Relaxed structures from a DFT study of Co on Ge's site at the 30° Shockley partial in Ge (Fd-3m)

They can include metastable forms and reference structures, such as a clean host or a free molecule. Learned potentials proposed many of the starting structures, and made any amorphous part.

The defect in the dipole's cell (CoGe575, charge -1), relaxed in r2SCAN:
576
Lattice="21.4749 -19.7064 0.976 20.3655 19.7064 -0.8394 0 0 16.0607" pbc="T T T"
Ge 12.512 9.427 -0.335
Ge 28.775 10.242 -0.277
Ge 17.225 6.147 -0.161
Ge 26.501 6.954 -0.178
Ge 26.474 9.405 -0.194
Ge 14.851 10.242 -0.218
Ge 14.871 12.714 -0.199
Ge 17.281 3.688 -0.089
Ge 24.255 3.682 -0.066
Ge 24.193 6.136 -0.129
Ge 19.547 6.96 -0.131
Ge 19.524 9.419 -0.15
Ge 21.845 10.235 -0.144
Ge 21.849 12.694 -0.118
Ge 17.211 13.526 -0.129
Ge 24.166 13.512 -0.144
Ge 17.264 15.99 -0.053
Ge 24.201 15.97 -0.08
Ge 21.951 2.86 -0.044
Ge 19.608 16.809 -0.029
Ge 19.752 -0.416 0.092
Ge 15.2 0.404 0.076
Ge 22.052 0.405 0.075
Ge 19.892 -2.871 0.196
Ge 12.935 -0.431 0.155
Ge 12.97 -2.903 0.287
Ge 26.918 -2.843 0.286
Ge 29.328 -6.94 0.431
Ge 10.747 -6.306 0.459
Ge 31.657 -6.081 0.536
Ge 10.74 -3.899 0.458
Ge 31.67 -3.584 0.478
Ge 8.411 -7.032 0.584
Ge 6.139 -2.898 0.7
Ge 34.026 -2.792 0.804
Ge 6.198 -0.411 0.874
Ge 34.023 -0.276 1.018
Ge 3.94 0.427 0.972
Ge 41.26 -0.424 1.116
Ge 38.967 0.42 1.171
Ge 4.229 2.886 1.199
Ge 6.599 3.687 1.28
Ge 6.646 6.155 1.368
Ge 34.525 3.724 1.483
Ge 34.566 6.173 1.528
Ge 8.995 6.942 1.581
Ge 11.344 10.276 1.642
Ge 13.712 6.138 1.748
Ge 29.967 6.989 1.677
Ge 29.947 9.431 1.696
Ge 9.597 -0.655 1.793
Ge 32.316 2.644 1.769
Ge 11.435 2.81 1.754
Ge 13.755 3.671 1.834
Ge 27.673 6.138 1.815
Ge 16.04 6.963 1.829
Ge 16.026 9.428 1.804
Ge 25.316 10.224 1.821
Ge 25.313 12.674 1.843
Ge 18.462 2.863 1.943
Ge 25.435 2.866 1.941
Ge 27.736 3.683 1.881
Ge 20.715 6.137 1.887
Ge 23.03 6.953 1.878
Ge 23.003 9.408 1.859
Ge 18.356 10.241 1.853
Ge 18.368 12.704 1.88
Ge 20.697 13.52 1.898
Ge 25.566 0.409 2.037
Ge 20.775 3.68 1.95
Ge 20.744 15.98 1.97
Ge 23.069 16.805 1.952
Ge 16.29 -0.42 2.137
Ge 23.264 -0.415 2.069
Ge 11.747 0.382 2.134
Ge 18.591 0.408 2.097
Ge 18.757 -16.812 2.182
Ge 21.082 -15.984 2.165
Ge 21.138 -13.523 2.244
Ge 21.074 -3.69 2.213
Ge 16.423 -2.877 2.227
Ge 23.388 -2.87 2.221
Ge 30.442 -0.189 2.177
Ge 16.511 -12.708 2.299
Ge 23.466 -12.701 2.261
Ge 16.518 -10.253 2.328
Ge 23.489 -10.235 2.295
Ge 18.831 -9.426 2.29
Ge 25.821 -9.413 2.345
Ge 18.812 -6.969 2.279
Ge 25.822 -6.94 2.328
Ge 14.173 -6.169 2.345
Ge 21.126 -6.147 2.27
Ge 14.13 -3.714 2.292
Ge 28.147 -3.61 2.332
Ge 28.158 -6.098 2.411
Ge 9.581 -3.013 2.432
Ge 30.492 -2.715 2.432
Ge 30.491 -10.276 2.513
Ge 11.896 -9.468 2.454
Ge 11.882 -7.028 2.478
Ge 32.833 -6.943 2.576
Ge 7.256 -6.224 2.61
Co 32.575 0.496 2.554
Ge 7.276 -3.784 2.652
Ge 35.173 -6.133 2.759
Ge 35.201 -3.656 2.824
Ge 7.574 0.373 2.798
Ge 37.563 -2.868 2.923
Ge 2.821 -0.427 2.972
Ge 0.535 0.418 3.027
Ge 37.685 -0.391 3.107
Ge 35.363 0.469 3.183
Ge 7.8 2.823 3.269
Ge 35.682 2.911 3.448
Ge 10.175 6.082 3.625
Ge 33.421 6.99 3.557
Ge 10.172 3.584 3.686
Ge 31.135 3.785 3.659
Ge 31.102 6.213 3.671
Ge 12.511 6.942 3.727
Ge 12.513 9.428 3.679
Ge 28.792 10.225 3.733
Ge 26.512 6.96 3.828
Ge 26.48 9.411 3.817
Ge 14.846 10.256 3.793
Ge 14.859 12.734 3.81
Ge 14.952 2.854 3.887
Ge 28.879 2.874 3.902
Ge 17.274 3.68 3.927
Ge 24.262 3.68 3.942
Ge 17.219 6.141 3.854
Ge 24.204 6.136 3.883
Ge 19.542 6.957 3.884
Ge 19.524 9.417 3.863
Ge 21.845 10.235 3.869
Ge 21.857 12.694 3.893
Ge 17.201 13.536 3.882
Ge 24.177 13.512 3.867
Ge 24.222 15.972 3.928
Ge 28.926 0.405 4.029
Ge 21.957 2.862 3.968
Ge 17.244 16.002 3.954
Ge 19.586 16.816 3.985
Ge 19.801 -0.413 4.094
Ge 26.656 -0.409 4.092
Ge 15.076 0.401 4.124
Ge 22.101 0.407 4.075
Ge 22.213 -16.816 4.164
Ge 17.624 -15.98 4.217
Ge 24.554 -15.987 4.19
Ge 17.597 -3.698 4.234
Ge 19.9 -2.87 4.209
Ge 12.768 -0.457 4.232
Ge 17.664 -13.526 4.287
Ge 24.617 -13.524 4.272
Ge 19.979 -12.702 4.26
Ge 26.957 -12.712 4.34
Ge 19.993 -10.244 4.294
Ge 15.362 -9.432 4.346
Ge 22.313 -9.425 4.299
Ge 15.345 -6.98 4.34
Ge 22.296 -6.967 4.286
Ge 17.65 -6.153 4.287
Ge 24.618 -6.15 4.317
Ge 24.571 -3.693 4.25
Ge 12.972 -2.906 4.308
Ge 26.885 -2.854 4.293
Ge 13.064 -10.282 4.427
Ge 26.987 -10.241 4.367
Ge 29.338 -6.939 4.445
Ge 29.324 -9.425 4.49
Ge 10.7 -6.179 4.482
Ge 10.684 -3.715 4.489
Ge 31.688 -3.595 4.489
Ge 8.408 -7.032 4.599
Ge 31.673 -6.086 4.55
Ge 6.183 -2.929 4.704
Ge 6.396 -0.461 4.819
Ge 34.062 -2.832 4.854
Ge 4.093 0.407 4.932
Ge 32.185 0.636 4.911
Ge 41.157 -0.413 5.128
Ge 38.845 0.422 5.177
Ge 4.252 2.876 5.2
Ge 34.34 -0.388 5.252
Ge 6.613 3.679 5.273
Ge 6.656 6.151 5.371
Ge 34.557 3.773 5.478
Ge 34.578 6.206 5.548
Ge 32.269 2.963 5.635
Ge 9.001 6.942 5.59
Ge 29.967 6.98 5.723
Ge 29.95 9.424 5.729
Ge 11.345 10.274 5.659
Ge 11.405 2.792 5.784
Ge 13.701 6.126 5.768
Ge 27.664 6.153 5.837
Ge 16.033 6.956 5.842
Ge 16.023 9.424 5.811
Ge 25.315 10.22 5.835
Ge 13.739 3.653 5.854
Ge 27.709 3.703 5.889
Ge 20.718 6.137 5.898
Ge 23.032 6.953 5.888
Ge 23.003 9.407 5.872
Ge 18.355 10.239 5.863
Ge 18.371 12.703 5.883
Ge 25.308 12.669 5.863
Ge 20.7 13.521 5.905
Ge 30.225 -0.356 6.01
Ge 18.467 2.863 5.955
Ge 25.418 2.866 5.965
Ge 20.779 3.681 5.962
Ge 20.75 15.981 5.969
Ge 23.078 16.809 5.953
Ge 16.328 -0.422 6.103
Ge 23.233 -0.416 6.12
Ge 18.619 0.408 6.079
Ge 25.524 0.411 6.097
Ge 18.736 -16.819 6.207
Ge 21.066 -15.99 6.187
Ge 21.071 -3.69 6.23
Ge 16.428 -2.879 6.233
Ge 23.383 -2.871 6.237
Ge 21.125 -13.529 6.26
Ge 16.52 -12.69 6.31
Ge 23.452 -12.705 6.279
Ge 16.523 -10.24 6.344
Ge 23.478 -10.243 6.311
Ge 18.835 -9.42 6.307
Ge 18.812 -6.966 6.299
Ge 25.804 -6.962 6.341
Ge 21.125 -6.147 6.287
Ge 14.136 -3.718 6.312
Ge 28.103 -3.663 6.339
Ge 11.577 0.355 6.258
Ge 11.897 -9.474 6.439
Ge 25.809 -9.427 6.362
Ge 11.886 -7.036 6.44
Ge 14.178 -6.173 6.352
Ge 28.134 -6.133 6.421
Ge 30.427 -2.794 6.412
Ge 30.493 -10.277 6.526
Ge 32.836 -6.946 6.596
Ge 7.249 -6.23 6.63
Ge 9.549 -3.003 6.58
Ge 7.254 -3.793 6.7
Ge 35.178 -6.146 6.796
Ge 35.216 -3.673 6.876
Ge 2.871 -0.421 6.912
Ge 7.393 0.411 6.919
Ge 37.577 -2.877 6.959
Ge 0.575 0.418 6.973
Ge 37.721 -0.406 7.215
Ge 9.529 -0.65 7.254
Ge 35.42 0.451 7.331
Ge 7.763 2.845 7.301
Ge 35.644 2.916 7.465
Ge 10.166 6.086 7.644
Ge 33.426 7.011 7.58
Ge 10.153 3.591 7.707
Ge 31.153 3.704 7.71
Ge 31.133 6.161 7.71
Ge 12.505 6.94 7.744
Ge 12.513 9.424 7.694
Ge 28.778 10.236 7.744
Ge 26.499 6.96 7.849
Ge 26.474 9.409 7.835
Ge 14.853 10.239 7.809
Ge 14.878 12.71 7.825
Ge 14.967 2.854 7.899
Ge 28.866 2.894 7.898
Ge 17.282 3.688 7.94
Ge 17.226 6.147 7.867
Ge 24.192 6.138 7.901
Ge 19.548 6.96 7.898
Ge 19.525 9.42 7.876
Ge 21.846 10.235 7.883
Ge 21.85 12.694 7.907
Ge 17.218 13.521 7.896
Ge 24.167 13.512 7.883
Ge 24.201 15.97 7.945
Ge 29.042 0.444 8.008
Ge 21.946 2.861 7.987
Ge 24.249 3.684 7.963
Ge 17.277 15.982 7.966
Ge 19.617 16.809 7.997
Ge 19.752 -0.416 8.124
Ge 26.747 -0.408 8.094
Ge 15.203 0.404 8.108
Ge 22.051 0.405 8.107
Ge 22.227 -16.819 8.169
Ge 17.603 -15.983 8.238
Ge 24.567 -15.992 8.192
Ge 19.893 -2.871 8.226
Ge 12.937 -0.431 8.186
Ge 17.655 -13.525 8.305
Ge 24.622 -13.53 8.278
Ge 19.974 -12.705 8.278
Ge 26.963 -12.723 8.349
Ge 19.992 -10.246 8.309
Ge 22.312 -9.425 8.316
Ge 22.299 -6.966 8.302
Ge 17.64 -6.15 8.305
Ge 24.621 -6.148 8.332
Ge 17.589 -3.693 8.252
Ge 24.57 -3.688 8.266
Ge 12.971 -2.903 8.317
Ge 26.89 -2.862 8.308
Ge 26.986 -10.251 8.38
Ge 13.048 -10.249 8.448
Ge 15.359 -9.431 8.363
Ge 15.335 -6.98 8.359
Ge 29.323 -9.431 8.504
Ge 29.327 -6.947 8.459
Ge 10.749 -6.308 8.488
Ge 10.741 -3.9 8.488
Ge 31.66 -3.59 8.499
Ge 8.413 -7.036 8.61
Ge 31.662 -6.087 8.562
Ge 6.14 -2.901 8.727
Ge 34.034 -2.826 8.887
Ge 6.195 -0.412 8.894
Ge 3.936 0.427 8.986
Ge 41.291 -0.424 9.124
Ge 39.01 0.418 9.171
Ge 4.23 2.885 9.225
Ge 34.249 -0.376 9.35
Ge 6.6 3.686 9.308
Ge 6.646 6.154 9.397
Ge 34.56 3.767 9.522
Ge 34.58 6.205 9.566
Ge 8.995 6.941 9.61
Ge 29.958 7.01 9.714
Ge 29.943 9.446 9.732
Ge 11.346 10.272 9.672
Ge 9.593 -0.655 9.821
Ge 11.434 2.81 9.784
Ge 32.255 2.999 9.763
Ge 13.712 6.137 9.779
Ge 27.667 6.154 9.849
Ge 16.029 9.424 9.831
Ge 13.755 3.67 9.865
Ge 27.715 3.7 9.913
Ge 20.716 6.139 9.918
Ge 16.041 6.96 9.858
Ge 23.031 6.954 9.91
Ge 23.003 9.409 9.89
Ge 18.359 10.238 9.881
Ge 25.316 10.226 9.852
Ge 18.374 12.699 9.906
Ge 25.312 12.676 9.873
Ge 20.701 13.517 9.927
Ge 18.463 2.864 9.975
Ge 25.421 2.867 9.975
Ge 20.776 3.682 9.983
Ge 20.752 15.976 9.996
Ge 23.076 16.805 9.98
Ge 23.253 -0.415 10.112
Ge 30.085 -0.388 10.09
Ge 18.596 0.409 10.132
Ge 25.549 0.411 10.082
Ge 18.761 -16.817 10.21
Ge 21.083 -15.986 10.193
Ge 21.072 -3.689 10.245
Ge 16.294 -0.419 10.17
Ge 11.744 0.381 10.164
Ge 21.136 -13.527 10.272
Ge 16.522 -12.689 10.332
Ge 23.462 -12.708 10.291
Ge 23.48 -10.246 10.325
Ge 18.835 -9.42 10.321
Ge 18.814 -6.965 10.31
Ge 21.127 -6.146 10.301
Ge 14.131 -3.712 10.323
Ge 16.425 -2.876 10.258
Ge 23.384 -2.871 10.253
Ge 16.524 -10.239 10.36
Ge 25.809 -9.431 10.375
Ge 25.8 -6.966 10.357
Ge 14.174 -6.166 10.376
Ge 28.128 -6.143 10.44
Ge 28.087 -3.676 10.36
Ge 30.407 -2.817 10.44
Ge 32.242 0.641 10.395
Ge 30.492 -10.278 10.542
Ge 11.896 -9.462 10.488
Ge 11.882 -7.024 10.51
Ge 9.58 -3.013 10.461
Ge 32.84 -6.947 10.603
Ge 7.258 -6.229 10.641
Ge 7.276 -3.787 10.682
Ge 35.191 -6.162 10.798
Ge 7.566 0.373 10.825
Ge 35.237 -3.696 10.87
Ge 37.607 -2.893 10.958
Ge 2.838 -0.428 10.994
Ge 0.56 0.417 11.046
Ge 37.897 -0.434 11.17
Ge 35.641 0.403 11.253
Ge 7.798 2.821 11.299
Ge 35.699 2.886 11.47
Ge 33.431 7.007 11.598
Ge 10.17 3.583 11.716
Ge 31.11 3.876 11.746
Ge 10.174 6.081 11.655
Ge 31.095 6.282 11.732
Ge 12.513 9.427 11.711
Ge 12.51 6.94 11.758
Ge 14.851 10.241 11.827
Ge 28.794 10.223 11.776
Ge 14.872 12.713 11.845
Ge 14.951 2.854 11.918
Ge 28.877 2.891 11.919
Ge 17.219 6.141 11.886
Ge 24.204 6.138 11.918
Ge 19.542 6.958 11.916
Ge 26.511 6.965 11.866
Ge 19.524 9.418 11.895
Ge 26.479 9.415 11.851
Ge 21.846 10.235 11.9
Ge 21.857 12.695 11.925
Ge 17.213 13.518 11.916
Ge 24.178 13.513 11.899
Ge 21.959 2.863 12.003
Ge 17.274 3.68 11.959
Ge 24.263 3.682 11.983
Ge 17.269 15.978 11.99
Ge 24.222 15.972 11.961
Ge 19.607 16.808 12.017
Ge 19.807 -0.411 12.134
Ge 26.657 -0.409 12.14
Ge 22.109 0.409 12.122
Ge 28.925 0.421 12.084
Ge 22.221 -16.816 12.19
Ge 17.635 -15.98 12.245
Ge 24.56 -15.987 12.218
Ge 19.903 -2.868 12.242
Ge 15.075 0.401 12.155
Ge 17.67 -13.523 12.317
Ge 24.619 -13.525 12.301
Ge 19.985 -12.701 12.29
Ge 19.994 -10.243 12.324
Ge 22.314 -9.425 12.33
Ge 22.296 -6.966 12.318
Ge 24.617 -6.151 12.348
Ge 17.653 -6.149 12.319
Ge 17.599 -3.694 12.266
Ge 24.568 -3.692 12.285
Ge 12.971 -2.905 12.339
Ge 26.883 -2.859 12.33
Ge 12.766 -0.457 12.263
Ge 26.959 -12.713 12.37
Ge 26.986 -10.242 12.397
Ge 15.367 -9.423 12.378
Ge 15.347 -6.973 12.372
Ge 13.069 -10.269 12.462
Ge 29.325 -9.427 12.521
Ge 29.336 -6.943 12.474
Ge 10.699 -6.176 12.514
Ge 10.682 -3.713 12.52
Ge 31.687 -3.592 12.512
Ge 8.408 -7.032 12.636
Ge 31.674 -6.086 12.571
Ge 6.183 -2.93 12.735
Ge 34.085 -2.853 12.875
Ge 6.393 -0.462 12.852
Ge 4.09 0.406 12.969
Ge 32.334 0.631 12.961
Ge 34.484 -0.421 13.234
Ge 41.244 -0.426 13.174
Ge 38.969 0.417 13.23
Ge 4.252 2.876 13.232
Ge 6.614 3.679 13.305
Ge 6.656 6.151 13.403
Ge 34.591 3.765 13.508
Ge 34.594 6.203 13.577
Ge 9.001 6.943 13.622
Ge 32.297 2.978 13.657
Ge 11.345 10.279 13.69
Ge 11.403 2.792 13.814
Ge 13.7 6.126 13.799
Ge 29.972 6.98 13.798
Ge 16.025 9.42 13.848
Ge 29.951 9.426 13.78
Ge 13.737 3.653 13.885
Ge 27.726 3.701 13.93
Ge 20.717 6.139 13.93
Ge 27.669 6.151 13.871
Ge 16.033 6.953 13.876
Ge 23.031 6.954 13.921
Ge 23.002 9.408 13.905
Ge 18.356 10.236 13.899
Ge 25.314 10.221 13.87
Ge 18.373 12.699 13.924
Ge 25.307 12.671 13.896
Ge 20.702 13.518 13.94
Ge 30.298 -0.344 14.018
Ge 18.466 2.865 13.987
Ge 25.433 2.866 14.001
Ge 20.778 3.682 13.995
Ge 20.754 15.978 14.009
Ge 23.081 16.808 13.989
Ge 16.325 -0.422 14.134
Ge 18.615 0.41 14.112
Ge 18.76 -16.816 14.233
Ge 21.082 -15.984 14.215
Ge 23.262 -0.411 14.166
Ge 25.566 0.413 14.163
Ge 21.134 -13.524 14.291
Ge 16.531 -12.685 14.34
Ge 23.46 -12.7 14.31
Ge 23.483 -10.238 14.342
Ge 18.839 -9.416 14.338
Ge 18.816 -6.962 14.33
Ge 21.13 -6.143 14.32
Ge 14.135 -3.717 14.343
Ge 21.076 -3.686 14.264
Ge 16.427 -2.878 14.264
Ge 23.39 -2.867 14.275
Ge 11.574 0.355 14.288
Ge 16.528 -10.235 14.374
Ge 25.814 -9.421 14.393
Ge 25.811 -6.954 14.371
Ge 14.178 -6.171 14.384
Ge 28.116 -3.651 14.371
Ge 30.449 -2.791 14.445
Ge 11.897 -9.469 14.473
Ge 11.885 -7.032 14.472
Ge 28.142 -6.124 14.45
Ge 30.493 -10.275 14.558
Ge 32.834 -6.938 14.627
Ge 9.548 -3.002 14.612
Ge 7.248 -6.228 14.664
Ge 7.253 -3.79 14.733
Ge 35.183 -6.158 14.822
Ge 35.225 -3.69 14.899
Ge 37.59 -2.891 14.979
Ge 2.882 -0.422 14.964
Ge 0.59 0.416 15.037
Ge 7.39 0.411 14.953
Ge 37.802 -0.428 15.218
Ge 9.527 -0.649 15.287
Ge 35.526 0.436 15.303
Ge 7.763 2.845 15.333
Ge 35.673 2.906 15.498
Ge 33.431 7.004 15.608
Ge 10.152 3.591 15.738
Ge 10.166 6.086 15.675
Ge 31.233 3.611 15.814
Ge 31.163 6.099 15.759
Ge 12.504 6.942 15.774
Ge 14.966 2.854 15.929
Ge 28.909 2.883 15.924
Ge 26.855 -0.389 16.148
Ge 29.204 0.452 16.117
Ge 22.23 -16.817 16.203
Ge 24.57 -15.99 16.225
Ge 17.62 -15.979 16.261
Ge 17.664 -13.523 16.335
Ge 24.624 -13.527 16.311
Ge 19.981 -12.7 16.309
Ge 19.997 -10.241 16.341
Ge 22.319 -9.418 16.347
Ge 22.308 -6.958 16.334
Ge 17.64 -6.151 16.336
Ge 17.589 -3.694 16.282
Ge 24.59 -3.675 16.3
Ge 26.964 -12.721 16.381
Ge 26.988 -10.247 16.411
Ge 15.36 -9.434 16.394
Ge 15.334 -6.982 16.389
Ge 24.633 -6.136 16.364
Ge 13.05 -10.255 16.476
Ge 29.323 -9.427 16.537
